Relaxed structures from a DFT study of the aqueous equilibrium [RhCl4(H2O)2]⁻ + Cl⁻ ⇌ [RhCl5(H2O)]²⁻ + H2O

They can include metastable forms and fragments. Learned potentials proposed many of the starting structures.

A dissolved species (4 Cl, 4 H, 2 O and 1 Rh atoms, charge -1, singlet), relaxed in B3LYP-D4 in a continuum of water:
11
pbc="F F F"
Rh -0.344 0.272 -0.339
Cl -2.623 0.072 -0.799
Cl -0.033 2.014 -1.86
Cl -0.732 1.787 1.456
Cl 0.226 -1.386 -1.95
O -0.502 -1.331 1.06
O 1.721 0.376 0.185
H -1.359 -1.315 1.522
H 1.86 1.151 0.759
H -0.495 -2.17 0.563
H 2.281 0.531 -0.597

A dissolved species (4 Cl, 4 H, 2 O and 1 Rh atoms, charge -1, singlet), relaxed in B3LYP-D4 in a continuum of water:
11
pbc="F F F"
Rh -0.673 -0.06 0.078
Cl -2.438 0.378 1.542
Cl -1.047 1.945 -1.147
Cl 0.011 -1.999 1.287
Cl -2.024 -1.3 -1.364
O 0.634 1.059 1.347
O 1.008 -0.428 -1.187
H 1.165 1.687 0.826
H 1.277 0.461 1.769
H 0.759 -0.408 -2.128
H 1.327 -1.335 -1.023

A dissolved species (4 Cl, 4 H, 2 O and 1 Rh atoms, charge -1, singlet), relaxed in B3LYP-D4 in a continuum of water:
11
pbc="F F F"
Rh 0.045 -0.633 0.225
Cl 0.305 -2.483 -1.172
Cl 2.339 -0.002 0.017
Cl 0.447 -1.88 2.157
Cl -2.303 -0.972 0.366
O -0.196 1.113 1.437
O -0.304 0.596 -1.484
H -0.763 0.102 -2.186
H 0.665 1.566 1.496
H -0.792 1.751 1.008
H 0.559 0.842 -1.864

A dissolved species (4 Cl, 4 H, 2 O and 1 Rh atoms, charge -1, singlet), relaxed in B3LYP-D4 in a continuum of water:
11
pbc="F F F"
Rh -0.593 -0.248 0.216
Cl 0.735 -1.565 1.692
Cl -1.64 1.162 -1.389
Cl -2.152 -1.956 -0.097
Cl -1.805 0.691 1.975
O 0.892 1.271 0.426
O 0.574 -1.054 -1.384
H 1.444 -1.334 -1.047
H 1.286 1.243 1.316
H 0.759 -0.367 -2.049
H 0.499 2.157 0.34

A dissolved species (4 Cl, 4 H, 2 O and 1 Rh atoms, charge -1, singlet), relaxed in B3LYP-D4 in a continuum of water:
11
pbc="F F F"
Rh -0.62 0.288 -0.373
Cl 0.37 2.428 -0.038
Cl -1.102 0.731 -2.613
Cl -1.341 -1.976 -0.545
Cl -2.724 1.03 0.312
O -0.128 -0.136 1.666
O 1.323 -0.403 -0.949
H 0.674 0.346 1.934
H 0.08 -1.08 1.781
H 2.019 0.102 -0.493
H 1.449 -1.33 -0.681

A dissolved species with 12 outer waters (4 Cl, 28 H, 14 O and 1 Rh atoms, charge -1, singlet), relaxed in B3LYP-D4 in a continuum of water:
47
pbc="F F F"
Rh -1.633 0.291 1.154
Cl -3.218 0.88 2.794
Cl -1.578 2.547 0.366
Cl -1.631 -1.957 1.982
Cl -3.324 -0.253 -0.39
O -0.009 0.702 2.46
O -0.134 -0.16 -0.221
H 0.566 1.412 2.041
H 0.584 -0.105 2.454
H -0.16 0.43 -1.022
H -0.124 -1.08 -0.585
O -3.015 -1.107 -5.448
H -2.469 -1.666 -6.019
H -2.503 -1.034 -4.608
O -0.263 1.448 -2.378
H 0.665 1.776 -2.514
H -0.738 2.147 -1.895
O 0.16 -2.474 -1.61
H -0.398 -2.027 -2.286
H -0.424 -3.162 -1.206
O -1.911 3.554 4.069
H -2.372 2.865 3.55
H -1.198 3.043 4.509
O -0.02 1.714 5.06
H -0.007 1.295 4.169
H 0.888 2.019 5.202
O -1.617 -0.877 -3.07
H -1.108 -0.038 -3.018
H -2.224 -0.803 -2.303
O 2.497 -1.783 -0.246
H 3.214 -2.416 -0.401
H 1.745 -2.079 -0.81
O 1.49 -1.533 2.354
H 0.679 -2.075 2.31
H 1.885 -1.622 1.455
O 1.503 2.499 1.231
H 0.778 2.802 0.654
H 2.08 1.938 0.659
O 2.322 2.194 -2.599
H 2.755 1.815 -3.379
H 2.691 1.697 -1.828
O -1.604 -4.136 -0.341
H -1.698 -3.512 0.411
H -1.23 -4.94 0.051
O 3.126 0.89 -0.33
H 4.067 0.957 -0.106
H 2.918 -0.077 -0.323

A dissolved species with 12 outer waters (4 Cl, 28 H, 14 O and 1 Rh atoms, charge -1, singlet), relaxed in B3LYP-D4 in a continuum of water:
47
pbc="F F F"
Rh -1.432 0.079 0.607
Cl -2.419 1.129 2.465
Cl -1.961 1.972 -0.78
Cl -0.857 -1.793 1.954
Cl -3.485 -0.944 0.02
O 0.354 0.966 1.164
O -0.412 -0.734 -1.059
H 0.903 1.341 0.453
H 0.969 0.413 1.727
H 0.134 -0.009 -1.479
H 0.237 -1.466 -0.862
O 3.248 -2.052 1.029
H 3.601 -2.849 1.45
H 2.562 -2.374 0.394
O 2.139 -0.256 2.701
H 2.566 -0.951 2.131
H 1.661 -0.743 3.39
O -2.74 -3.586 -1.714
H -3.077 -2.896 -1.108
H -2.339 -3.049 -2.439
O -0.059 3.424 3.026
H 0.855 3.062 2.963
H -0.647 2.659 2.871
O 2.607 2.551 2.616
H 2.539 2.641 1.642
H 2.563 1.584 2.76
O 0.864 1.285 -2.272
H 1.394 1.802 -1.624
H 0.038 1.796 -2.344
O -3.717 0.139 -2.991
H -3.78 -0.198 -2.072
H -3.222 0.967 -2.878
O -0.064 4.312 0.386
H -0.091 4.1 1.351
H -0.712 3.688 0
O -0.715 -4.333 -0.002
H -1.426 -4.146 -0.666
H -0.885 -3.673 0.701
O 1.319 -2.765 -0.787
H 0.65 -3.469 -0.564
H 1.662 -2.991 -1.665
O 2.094 2.793 -0.227
H 1.383 3.473 -0.074
H 2.834 3.26 -0.645
O -1.621 -1.7 -3.433
H -2.385 -1.083 -3.468
H -1.129 -1.377 -2.649

A dissolved species (5 Cl, 2 H, 1 O and 1 Rh atoms, charge -2, singlet), relaxed in B3LYP-D4 in a continuum of water:
9
pbc="F F F"
Rh 0.518 -0.176 0.181
Cl 0.391 -2.423 -0.636
Cl -0.115 -0.922 2.365
Cl 0.423 2.098 0.947
Cl 0.942 0.597 -2.053
Cl 2.798 -0.393 0.681
O -1.559 0.07 -0.302
H -1.813 0.93 0.082
H -1.584 0.217 -1.266

A dissolved species with 12 outer waters (5 Cl, 26 H, 13 O and 1 Rh atoms, charge -2, singlet), relaxed in B3LYP-D4 in a continuum of water:
45
pbc="F F F"
Rh -0.281 -1.05 0.058
Cl -0.937 -3.162 -0.853
Cl -1.64 -1.45 1.999
Cl 0.288 1.094 0.972
Cl 1.058 -0.663 -1.883
Cl 1.559 -2.071 1.117
O -1.925 -0.15 -0.946
H -1.787 0.83 -1.1
H -2.037 -0.56 -1.855
O 6.315 -0.689 2.495
H 7.075 -0.183 2.818
H 5.561 -0.049 2.515
O -4.289 -0.509 0.46
H -3.833 -0.72 1.295
H -3.527 -0.281 -0.122
O -4.649 -2.529 -3.212
H -5.363 -1.874 -3.246
H -4.559 -2.762 -2.251
O -4.161 -3.099 -0.584
H -3.184 -3.173 -0.609
H -4.312 -2.217 -0.171
O 0.538 2.276 -3.002
H 0.691 1.35 -2.717
H 1.304 2.767 -2.619
O -1.534 2.484 -1.241
H -1.027 2.507 -0.408
H -0.825 2.511 -1.935
O 2.187 -0.424 3.744
H 1.323 -0.026 3.997
H 1.965 -0.949 2.944
O 4.191 1.056 2.525
H 3.896 1.137 1.593
H 3.447 0.598 2.986
O -2.145 -1.396 -3.286
H -3.06 -1.771 -3.334
H -1.602 -2.134 -2.952
O -0.431 0.459 4.267
H -0.482 1.37 3.938
H -0.811 -0.076 3.536
O 3.185 1.314 -0.121
H 3.298 0.542 -0.7
H 2.252 1.228 0.187
O 2.761 3.472 -1.83
H 2.53 4.229 -1.27
H 2.976 2.745 -1.198

A dissolved species with 12 outer waters (5 Cl, 26 H, 13 O and 1 Rh atoms, charge -2, singlet), relaxed in B3LYP-D4 in a continuum of water:
45
pbc="F F F"
Rh 1.417 -0.127 0.347
Cl 1.047 -2.467 0.639
Cl 1.367 0.193 2.719
Cl 1.624 2.247 0.021
Cl 1.453 -0.473 -2.02
Cl 3.762 -0.453 0.42
O -0.672 0.111 0.365
H -0.933 0.886 0.917
H -1.13 0.207 -0.511
O 4.227 1.804 -1.851
H 4.271 0.955 -1.367
H 3.365 2.15 -1.547
O -0.155 2.062 -2.889
H -0.021 2.663 -2.138
H 0.499 1.346 -2.717
O -1.511 -2.388 2.656
H -0.693 -2.217 2.15
H -1.917 -1.503 2.826
O 4.189 2.314 2.018
H 4.233 1.371 1.76
H 3.331 2.576 1.633
O -2.948 -0.045 3.055
H -3.505 -0.159 2.249
H -2.387 0.733 2.859
O -1.978 0.224 -1.993
H -2.898 0.526 -1.944
H -1.468 0.952 -2.426
O -1.341 -2.507 -1.563
H -0.549 -2.45 -0.988
H -1.535 -1.579 -1.813
O -4.406 -0.574 0.743
H -3.991 -1.461 0.58
H -4.066 -0.008 0.033
O -3.17 -2.996 0.492
H -2.562 -2.878 -0.273
H -2.588 -2.873 1.28
O 5.845 3.299 -0.064
H 5.364 2.827 -0.778
H 5.347 3.029 0.739
O -0.522 -3.862 -3.836
H -0.832 -3.395 -3.024
H -1.074 -4.657 -3.885
O -1.137 1.969 2.308
H -0.254 1.698 2.641
H -1.096 2.929 2.179
